Relaxed surfaces of N21Ti24Ge5 (R3m)

Miller indices refer to the conventional cell with roughly a = 3.0 Å, c = 204.9 Å. A slab's termination, or an adsorbate's site, needn't be the most stable one. Unless it was free, the lattice is the bulk crystal's, which may come from another functional.

A (0001) slab (5 Ge, 21 N and 24 Ti atoms), relaxed in r2SCAN with the first 45 atoms held:
50
Lattice="2.9951 0 0 -1.4976 2.5938 0 0 0 80.8628" pbc="T T F"
Ti 0 0 11.912
N 0 1.729 13.151
Ti 1.498 0.865 14.404
N 0 0 15.593
Ti 0 1.729 16.793
N 1.498 0.865 18.046
Ti 0 0 19.281
N 0 1.729 20.487
Ti 1.498 0.865 21.636
Ge 0 0 23.729
Ti 1.498 0.865 25.819
N 0 1.729 26.967
Ti 0 0 28.176
N 1.498 0.865 29.412
Ti 0 1.729 30.653
N 0 0 31.86
Ti 1.498 0.865 33.066
N 0 1.729 34.298
Ti 0 0 35.532
N 1.498 0.865 36.74
Ti 0 1.729 37.95
N 0 0 39.182
Ti 1.498 0.865 40.414
N 0 1.729 41.624
Ti 0 0 42.832
N 1.498 0.865 44.066
Ti 0 1.729 45.299
N 0 0 46.505
Ti 1.498 0.865 47.71
N 0 1.729 48.952
Ti 0 0 50.189
N 1.498 0.865 51.398
Ti 0 1.729 52.545
Ge 0 0 54.637
Ti 0 1.729 56.731
N 1.498 0.865 57.879
Ti 0 0 59.082
N 0 1.729 60.322
Ti 1.498 0.865 61.57
N 0 0 62.769
Ti 0 1.729 63.964
N 1.498 0.865 65.213
Ti 0 0 66.451
N 0 1.729 67.668
Ti 1.498 0.865 68.812
Ge 0 0 7.303
Ti 0 1.729 9.566
N 1.498 0.865 10.692
Ge 0 0 70.888
Ge 0 0 73.403
